Relaxed structures: Pm-3m TiIr3(110) on P63/mmc AlTi4N3(0001)

4 cells of TiIr3(110) on 11 of AlTi4N3(0001), with [001] along [5-4-10]; the film is strained by +3.9% and −2.5% in the plane and −0.4% along its normal. The learned potential PET-MAD placed the film on the substrate, for up to three pairs of terminations. DFT then relaxed up to 6 Å on each side of the interface, with the rest of the substrate held and the rest of the film rigid, and the same atoms of each slab alone.

The interface (11 Al, 60 Ir, 33 N and 64 Ti atoms), relaxed in r2SCAN+rVV10:
168
Lattice="-1.4892 7.7383 0 -10.4247 -2.5794 0 0 0 38.4" pbc="T T F"
Al -8.939 -1.724 7.502
Al -10.429 0.855 7.502
Al -7.45 0.855 7.502
Al -4.472 0.855 7.502
Al -1.493 0.855 7.502
Al -8.939 3.435 7.502
Al -5.961 3.435 7.502
Al -2.982 3.435 7.502
Al -7.45 6.014 7.502
Al -4.472 6.014 7.502
Al -1.493 6.014 7.502
Ti -8.94 -0.001 9.723
Ti -5.961 -0.001 9.723
Ti -2.983 -0.001 9.723
Ti -0.004 -0.001 9.723
Ti -10.429 2.578 9.723
Ti -7.45 2.578 9.723
Ti -4.472 2.578 9.723
Ti -1.494 2.578 9.723
Ti -8.94 5.157 9.723
Ti -5.961 5.157 9.723
Ti -2.983 5.157 9.723
N -10.428 -0.861 10.876
N -7.45 -0.86 10.876
N -4.471 -0.86 10.876
N -8.939 1.719 10.876
N -5.961 1.719 10.876
N -2.982 1.719 10.876
N -10.428 4.298 10.876
N -7.45 4.298 10.876
N -4.471 4.298 10.876
N -1.493 4.298 10.876
N -2.982 6.878 10.876
Ti -8.942 -1.721 12.072
Ti -10.431 0.859 12.072
Ti -7.453 0.859 12.072
Ti -4.474 0.859 12.072
Ti -1.496 0.859 12.072
Ti -8.942 3.438 12.072
Ti -5.964 3.438 12.072
Ti -2.985 3.438 12.072
Ti -7.453 6.018 12.072
Ti -4.474 6.018 12.072
Ti -1.496 6.018 12.072
N -8.934 -0.001 13.308
N -5.962 -0.008 13.308
N -2.985 -0.003 13.305
N -0.004 0.005 13.305
N -10.437 2.576 13.314
N -7.455 2.584 13.318
N -4.473 2.579 13.319
N -1.492 2.579 13.312
N -2.989 5.149 13.311
N -8.933 5.162 13.313
N -5.96 5.151 13.314
Ti -5.961 1.693 14.546
Ti -10.414 4.299 14.544
Ti -2.954 6.86 14.537
Ti -4.465 -0.882 14.582
Ti -10.417 -0.822 14.572
Ti -7.447 -0.843 14.587
Ti -8.954 1.7 14.572
Ti -2.977 1.723 14.558
Ti -7.442 4.319 14.583
Ti -4.491 4.308 14.591
Ti -1.513 4.289 14.588
N -8.914 -1.697 15.728
N -4.452 0.845 15.736
N -1.458 0.875 15.69
N -8.969 3.456 15.737
N -10.445 0.844 15.839
N -7.454 0.825 15.817
N -5.966 3.444 15.759
N -2.994 3.421 15.796
N -7.421 6.026 15.781
N -4.487 5.991 15.792
N -1.518 6.013 15.767
Ti -10.406 -2.573 16.845
Ti -2.925 -0.014 16.824
Ti -7.535 2.56 16.836
Ti -5.9 0.007 16.947
Ti -4.536 2.546 16.905
Ti -10.485 2.558 16.913
Ti -1.521 2.539 17.045
Ti -3.02 5.108 17.011
Ti -8.933 5.183 16.958
Ti -8.94 -0.001 17.084
Ti -5.992 5.14 17.203
Ir -8.912 -1.931 18.912
Ir -6.354 -1.269 18.938
Ir -1.215 0.262 18.909
Ir -9.204 2.088 18.92
Ir -4.11 3.758 18.92
Ir -1.528 4.285 18.914
Ir -3.775 -0.516 18.975
Ir -6.641 2.894 18.993
Ir -10.446 -0.115 20.067
Ir -5.248 1.163 20.187
Ir -5.99 5.065 20.202
Ti -7.843 0.443 20.316
Ti -2.642 1.913 20.278
Ir -11.187 3.756 20.256
Ti -8.586 4.347 20.336
Ti -3.359 5.782 20.358
Ir -8.77 -1.685 21.619
Ir -6.141 -1.073 21.638
Ir -3.538 -0.392 21.649
Ir -0.932 0.21 21.616
Ir -9.54 2.157 21.624
Ir -6.94 2.752 21.647
Ir -4.333 3.43 21.62
Ir -1.701 4.041 21.616
Ti -10.449 -0.107 22.942
Ir -7.85 0.532 22.965
Ti -5.234 1.187 22.963
Ir -2.626 1.831 22.952
Ti -11.197 3.759 22.95
Ir -8.595 4.409 22.96
Ti -5.981 5.047 22.977
Ir -3.372 5.688 22.966
Ir -8.774 -1.722 24.315
Ir -6.169 -1.076 24.314
Ir -3.562 -0.432 24.315
Ir -0.957 0.214 24.314
Ir -9.519 2.147 24.315
Ir -6.914 2.793 24.314
Ir -4.307 3.437 24.315
Ir -1.702 4.083 24.314
Ir -10.453 -0.108 25.667
Ti -7.845 0.535 25.668
Ir -5.24 1.182 25.667
Ti -2.633 1.825 25.668
Ir -11.197 3.761 25.667
Ti -8.59 4.404 25.668
Ir -5.985 5.051 25.667
Ti -3.377 5.694 25.668
Ir -8.772 -1.724 27.02
Ir -6.168 -1.073 27.02
Ir -3.56 -0.434 27.02
Ir -0.956 0.217 27.02
Ir -9.517 2.145 27.02
Ir -6.913 2.796 27.02
Ir -4.304 3.435 27.02
Ir -1.701 4.086 27.02
Ti -10.453 -0.109 28.341
Ti -5.24 1.181 28.341
Ti -11.197 3.761 28.341
Ti -5.985 5.05 28.341
Ir -7.843 0.538 28.367
Ir -2.63 1.828 28.367
Ir -8.587 4.407 28.367
Ir -3.375 5.697 28.367
Ir -8.774 -1.715 29.768
Ir -6.162 -1.083 29.772
Ir -3.562 -0.426 29.768
Ir -0.95 0.207 29.772
Ir -9.519 2.154 29.768
Ir -6.907 2.787 29.772
Ir -4.307 3.443 29.768
Ir -1.695 4.076 29.772
Ir -10.447 -0.109 30.919
Ti -7.843 0.536 30.882
Ir -5.235 1.18 30.919
Ti -2.631 1.826 30.882
Ir -11.192 3.76 30.919
Ti -8.588 4.406 30.882
Ir -5.979 5.05 30.919
Ti -3.375 5.695 30.882

The strained slab of Pm-3m TiIr3(110) alone (60 Ir and 20 Ti atoms), relaxed in r2SCAN+rVV10:
80
Lattice="-1.4892 7.7383 0 -10.4247 -2.5794 0 0 0 25.6" pbc="T T F"
Ir -8.697 -1.775 6.862
Ir -6.191 -1.081 6.863
Ir -3.485 -0.485 6.862
Ir -0.978 0.208 6.863
Ir -9.442 2.094 6.862
Ir -6.935 2.788 6.863
Ir -4.229 3.384 6.862
Ir -1.723 4.077 6.863
Ir -10.423 -0.138 8.106
Ti -7.817 0.506 8.133
Ir -5.21 1.151 8.106
Ti -2.604 1.796 8.133
Ir -11.167 3.731 8.106
Ti -8.561 4.375 8.133
Ir -5.955 5.02 8.106
Ti -3.349 5.665 8.133
Ir -8.755 -1.744 9.446
Ir -6.134 -1.113 9.446
Ir -3.543 -0.454 9.446
Ir -0.922 0.177 9.446
Ir -9.499 2.125 9.446
Ir -6.879 2.756 9.446
Ir -4.287 3.415 9.446
Ir -1.667 4.046 9.446
Ti -10.422 -0.138 10.824
Ir -7.817 0.506 10.812
Ti -5.21 1.151 10.824
Ir -2.604 1.796 10.812
Ti -11.167 3.731 10.824
Ir -8.561 4.375 10.812
Ti -5.955 5.021 10.824
Ir -3.349 5.665 10.812
Ir -8.746 -1.751 12.142
Ir -6.141 -1.105 12.141
Ir -3.534 -0.462 12.142
Ir -0.929 0.184 12.141
Ir -9.491 2.118 12.142
Ir -6.886 2.764 12.141
Ir -4.279 3.408 12.142
Ir -1.674 4.054 12.141
Ir -10.425 -0.137 13.494
Ti -7.817 0.506 13.494
Ir -5.213 1.152 13.494
Ti -2.605 1.796 13.494
Ir -11.169 3.732 13.494
Ti -8.562 4.375 13.494
Ir -5.957 5.021 13.494
Ti -3.35 5.665 13.494
Ir -8.744 -1.753 14.847
Ir -6.141 -1.103 14.847
Ir -3.532 -0.464 14.847
Ir -0.928 0.187 14.847
Ir -9.489 2.116 14.847
Ir -6.885 2.766 14.847
Ir -4.276 3.406 14.847
Ir -1.673 4.056 14.847
Ti -10.425 -0.138 16.168
Ir -7.815 0.509 16.193
Ti -5.213 1.152 16.168
Ir -2.603 1.798 16.193
Ti -11.17 3.731 16.168
Ir -8.56 4.378 16.193
Ti -5.957 5.021 16.168
Ir -3.347 5.668 16.193
Ir -8.746 -1.745 17.595
Ir -6.135 -1.112 17.599
Ir -3.534 -0.455 17.595
Ir -0.922 0.178 17.599
Ir -9.491 2.124 17.595
Ir -6.879 2.757 17.599
Ir -4.279 3.414 17.595
Ir -1.667 4.047 17.599
Ir -10.419 -0.139 18.746
Ti -7.815 0.507 18.709
Ir -5.207 1.151 18.746
Ti -2.603 1.797 18.709
Ir -11.164 3.73 18.746
Ti -8.56 4.376 18.709
Ir -5.951 5.02 18.746
Ti -3.347 5.666 18.709

The interface (11 Al, 60 Ir, 33 N and 64 Ti atoms), relaxed in r2SCAN+rVV10:
168
Lattice="-1.4892 7.7383 0 -10.4247 -2.5794 0 0 0 38.4" pbc="T T F"
Ti -8.934 -0.006 7.634
Ti -5.955 -0.006 7.634
Ti -2.977 -0.006 7.634
Ti -10.423 2.573 7.634
Ti -7.444 2.573 7.634
Ti -4.466 2.573 7.634
Ti -1.487 2.573 7.634
Ti -8.934 5.153 7.634
Ti -5.955 5.153 7.634
Ti -2.977 5.153 7.634
Ti -1.487 7.732 7.634
N -8.934 -1.72 8.768
N -10.423 0.859 8.768
N -7.445 0.859 8.768
N -4.466 0.859 8.768
N -1.488 0.859 8.768
N -8.934 3.439 8.768
N -5.956 3.439 8.768
N -2.977 3.439 8.768
N -7.445 6.018 8.768
N -4.466 6.018 8.768
N -1.488 6.018 8.768
Ti -10.424 -0.861 9.999
Ti -7.446 -0.861 9.999
Ti -4.467 -0.861 9.999
Ti -8.935 1.719 9.999
Ti -5.956 1.719 9.999
Ti -2.978 1.719 9.999
Ti -10.424 4.298 9.999
Ti -7.446 4.298 9.999
Ti -4.467 4.298 9.999
Ti -1.489 4.298 9.999
Ti -2.978 6.878 9.999
N -8.931 -0.001 11.237
N -5.953 -0.001 11.237
N -2.974 -0.001 11.237
N -10.421 2.578 11.237
N -7.442 2.578 11.237
N -4.463 2.578 11.237
N -1.485 2.578 11.237
N -11.91 5.158 11.237
N -8.931 5.158 11.237
N -5.953 5.158 11.237
N -2.974 5.158 11.237
Ti -8.937 -1.719 12.486
Ti -10.417 0.848 12.486
Ti -7.435 0.862 12.498
Ti -4.481 0.871 12.513
Ti -1.498 0.853 12.48
Ti -8.926 3.441 12.466
Ti -5.943 3.445 12.54
Ti -2.972 3.426 12.494
Ti -7.424 6.012 12.521
Ti -4.483 6.013 12.506
Ti -1.483 6.02 12.469
N -10.432 -0.864 13.677
N -4.506 -0.881 13.726
N -7.442 -0.845 13.69
N -8.888 1.693 13.67
N -5.924 1.712 13.743
N -2.982 1.726 13.669
N -10.444 4.302 13.655
N -7.433 4.342 13.716
N -1.453 4.287 13.669
N -2.999 6.866 13.656
N -4.478 4.293 13.764
Ti -3.026 -0.014 14.784
Ti -0.067 -0.007 14.799
Ti -10.352 2.55 14.765
Ti -7.408 2.62 14.794
Ti -1.476 2.584 14.836
Ti -2.924 5.134 14.76
Ti -8.991 5.162 14.779
Ti -8.954 -0.044 14.884
Ti -6.009 -0.001 14.916
Ti -4.405 2.567 14.957
Ti -5.962 5.176 15.06
Al -7.804 1.232 16.903
Al -11.265 3.624 16.858
Al -3.616 6.448 16.921
Al -2.493 1.304 16.967
Al -8.483 3.747 16.993
Al -10.567 1.119 17.055
Al -7.36 -1.281 17.393
Al -3.037 3.888 17.405
Al -5.834 3.208 17.517
Al -10.192 -1.662 17.574
Al -4.628 -0.453 17.555
Ir -9.079 0.24 18.789
Ir -6.474 1.004 18.839
Ir -3.991 1.791 18.787
Ir -1.354 2.465 18.813
Ir -9.931 4.378 18.847
Ir -7.274 5.019 18.78
Ir -4.736 5.383 18.801
Ir -2.139 6.25 18.883
Ti -2.284 0.118 20.146
Ir -10.78 2.064 20.099
Ti -8.243 2.669 20.133
Ir -10.15 -1.863 20.209
Ir -4.816 -0.54 20.182
Ir -5.685 3.267 20.205
Ti -7.466 -1.224 20.275
Ti -2.999 3.988 20.267
Ir -9.16 0.422 21.497
Ir -6.56 1.034 21.524
Ir -3.942 1.715 21.514
Ir -1.345 2.354 21.513
Ir -9.906 4.286 21.537
Ir -7.302 4.921 21.503
Ir -4.684 5.572 21.512
Ir -2.084 6.207 21.554
Ti -10.83 2.018 22.827
Ir -8.233 2.659 22.848
Ti -10.093 -1.833 22.88
Ir -7.491 -1.203 22.884
Ti -4.875 -0.557 22.874
Ir -2.267 0.1 22.852
Ti -5.622 3.316 22.874
Ir -3.014 3.959 22.884
Ir -9.159 0.412 24.209
Ir -6.554 1.058 24.208
Ir -3.946 1.702 24.209
Ir -1.341 2.348 24.208
Ir -9.903 4.281 24.209
Ir -7.298 4.927 24.208
Ir -4.691 5.571 24.209
Ir -2.086 6.217 24.208
Ir -10.093 -1.843 25.561
Ti -7.485 -1.2 25.561
Ir -4.88 -0.554 25.561
Ti -2.273 0.09 25.561
Ir -10.837 2.026 25.561
Ti -8.23 2.669 25.561
Ir -5.625 3.315 25.561
Ti -3.017 3.959 25.561
Ir -9.157 0.41 26.914
Ir -6.553 1.06 26.914
Ir -3.944 1.7 26.914
Ir -1.341 2.35 26.914
Ir -9.901 4.279 26.914
Ir -7.298 4.93 26.914
Ir -4.689 5.569 26.914
Ir -2.085 6.219 26.914
Ti -10.093 -1.844 28.235
Ti -4.88 -0.554 28.235
Ti -10.837 2.025 28.235
Ti -5.625 3.315 28.235
Ir -7.483 -1.197 28.261
Ir -2.27 0.092 28.261
Ir -8.227 2.672 28.261
Ir -3.015 3.962 28.261
Ir -9.159 0.418 29.662
Ir -6.547 1.051 29.666
Ir -3.947 1.708 29.662
Ir -1.335 2.341 29.666
Ir -9.904 4.287 29.662
Ir -7.292 4.92 29.666
Ir -4.691 5.577 29.662
Ir -2.079 6.21 29.666
Ir -10.087 -1.845 30.813
Ti -7.483 -1.199 30.776
Ir -4.875 -0.555 30.813
Ti -2.271 0.091 30.776
Ir -10.832 2.024 30.813
Ti -8.227 2.67 30.776
Ir -5.619 3.314 30.813
Ti -3.015 3.96 30.776

The interface (11 Al, 60 Ir, 33 N and 64 Ti atoms), relaxed in r2SCAN+rVV10:
168
Lattice="-1.4892 7.7383 0 -10.4247 -2.5794 0 0 0 38.4" pbc="T T F"
Al -8.939 -1.724 7.454
Al -10.429 0.855 7.454
Al -7.45 0.855 7.454
Al -4.472 0.855 7.454
Al -1.493 0.855 7.454
Al -8.939 3.435 7.454
Al -5.961 3.435 7.454
Al -2.982 3.435 7.454
Al -7.45 6.014 7.454
Al -4.472 6.014 7.454
Al -1.493 6.014 7.454
Ti -8.94 -0.001 9.675
Ti -5.961 -0.001 9.675
Ti -2.983 -0.001 9.675
Ti -0.004 -0.001 9.675
Ti -10.429 2.578 9.675
Ti -7.45 2.578 9.675
Ti -4.472 2.578 9.675
Ti -1.494 2.578 9.675
Ti -8.94 5.157 9.675
Ti -5.961 5.157 9.675
Ti -2.983 5.157 9.675
N -10.428 -0.861 10.828
N -7.45 -0.86 10.828
N -4.471 -0.86 10.828
N -8.939 1.719 10.828
N -5.961 1.719 10.828
N -2.982 1.719 10.828
N -10.428 4.298 10.828
N -7.45 4.298 10.828
N -4.471 4.298 10.828
N -1.493 4.298 10.828
N -2.982 6.878 10.828
Ti -8.942 -1.721 12.023
Ti -10.431 0.859 12.023
Ti -7.453 0.859 12.023
Ti -4.474 0.859 12.023
Ti -1.496 0.859 12.023
Ti -8.942 3.438 12.023
Ti -5.964 3.438 12.023
Ti -2.985 3.438 12.023
Ti -7.453 6.018 12.023
Ti -4.474 6.018 12.023
Ti -1.496 6.018 12.023
N -8.944 0.002 13.264
N -5.96 0.004 13.27
N -2.978 0.001 13.268
N -0.005 -0.001 13.269
N -10.429 2.581 13.269
N -7.453 2.577 13.27
N -4.481 2.572 13.267
N -1.505 2.58 13.265
N -8.944 5.157 13.258
N -5.964 5.162 13.257
N -2.982 5.165 13.259
Ti -10.438 -0.862 14.503
Ti -7.442 -0.871 14.508
Ti -4.465 -0.842 14.52
Ti -8.953 1.724 14.53
Ti -5.983 1.74 14.535
Ti -3.003 1.699 14.547
Ti -10.431 4.299 14.542
Ti -7.449 4.299 14.512
Ti -4.455 4.29 14.495
Ti -1.491 4.316 14.513
Ti -2.991 6.897 14.544
N -8.938 -1.734 15.744
N -10.45 0.874 15.705
N -7.452 0.866 15.722
N -8.934 3.43 15.742
N -5.985 3.428 15.735
N -3.029 3.438 15.714
N -7.429 6.023 15.679
N -4.436 6.041 15.696
N -1.463 6.037 15.724
N -4.484 0.849 15.778
N -1.515 0.829 15.781
Ti -5.915 5.169 16.729
Ti -8.983 0.015 16.796
Ti -1.568 2.561 16.755
Ti -8.884 5.154 16.849
Ti -2.96 5.157 16.846
Ti -10.401 -2.568 16.9
Ti -5.986 -0.037 16.86
Ti -4.513 2.567 16.921
Ti -10.41 2.565 16.959
Ti -7.474 2.581 17.009
Ti -2.993 -0.033 17.101
Ir -3.237 1.937 18.931
Ir -4.21 5.549 18.923
Ir -8.44 0.566 19.005
Ir -9.457 4.282 18.99
Ti -5.886 1.3 19.227
Ti -0.611 2.478 19.207
Ti -6.831 4.965 19.193
Ti -1.573 6.178 19.235
Ir -4.278 -0.397 20.139
Ir -1.678 0.131 20.143
Ir -9.472 -1.777 20.223
Ir -6.897 -1.082 20.22
Ir -7.662 2.813 20.239
Ir -10.217 2.058 20.266
Ir -5.015 3.413 20.286
Ir -2.431 4.048 20.288
Ir -5.987 1.123 21.695
Ti -3.376 1.736 21.718
Ir -0.772 2.404 21.68
Ti -9.272 4.414 21.75
Ir -6.675 5.051 21.674
Ti -4.076 5.716 21.709
Ir -1.463 6.336 21.698
Ti -8.596 0.469 21.763
Ir -9.486 -1.751 22.987
Ir -6.899 -1.112 22.983
Ir -4.274 -0.455 22.981
Ir -1.687 0.172 22.982
Ir -10.233 2.12 22.994
Ir -7.641 2.759 22.992
Ir -5.017 3.414 22.984
Ir -2.435 4.042 22.984
Ir -8.566 0.505 24.351
Ti -5.958 1.148 24.352
Ir -3.353 1.795 24.351
Ti -0.746 2.438 24.352
Ir -9.31 4.374 24.351
Ti -6.703 5.017 24.352
Ir -4.098 5.664 24.351
Ti -1.49 6.307 24.352
Ir -9.493 -1.754 25.705
Ir -6.888 -1.108 25.704
Ir -4.281 -0.464 25.705
Ir -1.676 0.182 25.704
Ir -10.238 2.115 25.705
Ir -7.633 2.761 25.704
Ir -5.026 3.405 25.705
Ir -2.421 4.051 25.704
Ir -5.957 1.149 27.042
Ir -0.745 2.439 27.042
Ir -6.702 5.018 27.042
Ir -1.49 6.308 27.042
Ti -8.564 0.506 27.061
Ti -3.352 1.796 27.061
Ti -9.309 4.375 27.061
Ti -4.097 5.665 27.061
Ir -9.497 -1.771 28.397
Ir -6.885 -1.093 28.396
Ir -4.285 -0.482 28.397
Ir -1.673 0.197 28.396
Ir -10.242 2.098 28.397
Ir -7.63 2.777 28.396
Ir -5.029 3.388 28.397
Ir -2.418 4.066 28.396
Ti -5.955 1.157 29.745
Ti -0.743 2.447 29.745
Ti -6.7 5.026 29.745
Ti -1.488 6.316 29.745
Ir -8.561 0.505 29.781
Ir -3.349 1.794 29.781
Ir -9.306 4.374 29.781
Ir -4.094 5.664 29.781
Ir -9.531 -1.734 30.991
Ir -6.842 -1.127 30.991
Ir -4.319 -0.444 30.991
Ir -1.63 0.162 30.991
Ir -10.276 2.135 30.991
Ir -7.587 2.742 30.991
Ir -5.064 3.425 30.991
Ir -2.374 4.032 30.991

The strained slab of Pm-3m TiIr3(110) alone (60 Ir and 20 Ti atoms), relaxed in r2SCAN+rVV10:
80
Lattice="-1.4892 7.7383 0 -10.4247 -2.5794 0 0 0 25.6" pbc="T T F"
Ir -8.572 0.524 6.886
Ti -5.966 1.17 6.89
Ir -3.36 1.814 6.886
Ti -0.753 2.46 6.89
Ir -9.317 4.394 6.886
Ti -6.71 5.039 6.89
Ir -4.104 5.683 6.886
Ti -1.498 6.329 6.89
Ir -9.494 -1.736 8.001
Ir -6.906 -1.084 8
Ir -4.282 -0.446 8.001
Ir -1.694 0.206 8
Ir -10.239 2.133 8.001
Ir -7.65 2.786 8
Ir -5.026 3.423 8.001
Ir -2.438 4.075 8
Ir -5.966 1.17 9.389
Ir -0.754 2.459 9.389
Ir -6.711 5.039 9.389
Ir -1.498 6.329 9.389
Ti -8.572 0.526 9.452
Ti -3.36 1.815 9.452
Ti -9.317 4.395 9.452
Ti -4.105 5.684 9.452
Ir -9.504 -1.728 10.752
Ir -6.897 -1.09 10.752
Ir -4.291 -0.439 10.752
Ir -1.685 0.199 10.752
Ir -10.248 2.141 10.752
Ir -7.642 2.779 10.752
Ir -5.036 3.43 10.752
Ir -2.429 4.069 10.752
Ir -8.574 0.525 12.107
Ti -5.966 1.169 12.107
Ir -3.362 1.815 12.107
Ti -0.754 2.458 12.107
Ir -9.319 4.395 12.107
Ti -6.711 5.038 12.107
Ir -4.106 5.684 12.107
Ti -1.499 6.328 12.107
Ir -9.502 -1.733 13.46
Ir -6.896 -1.087 13.459
Ir -4.289 -0.443 13.46
Ir -1.684 0.202 13.459
Ir -10.246 2.136 13.46
Ir -7.641 2.782 13.459
Ir -5.034 3.426 13.46
Ir -2.429 4.072 13.459
Ti -8.573 0.527 14.816
Ir -5.966 1.169 14.797
Ti -3.36 1.816 14.816
Ir -0.753 2.459 14.797
Ti -9.317 4.396 14.816
Ir -6.71 5.039 14.797
Ti -4.105 5.685 14.816
Ir -1.498 6.328 14.797
Ir -9.505 -1.751 16.153
Ir -6.894 -1.072 16.151
Ir -4.293 -0.461 16.153
Ir -1.681 0.218 16.151
Ir -10.25 2.118 16.153
Ir -7.638 2.797 16.151
Ir -5.038 3.408 16.153
Ir -2.426 4.087 16.151
Ir -8.57 0.525 17.536
Ti -5.964 1.178 17.501
Ir -3.357 1.815 17.536
Ti -0.751 2.467 17.501
Ir -9.314 4.395 17.536
Ti -6.708 5.047 17.501
Ir -4.102 5.684 17.536
Ti -1.496 6.337 17.501
Ir -9.54 -1.713 18.747
Ir -6.85 -1.107 18.746
Ir -4.327 -0.423 18.747
Ir -1.638 0.183 18.746
Ir -10.284 2.156 18.747
Ir -7.595 2.762 18.746
Ir -5.072 3.446 18.747
Ir -2.383 4.052 18.746
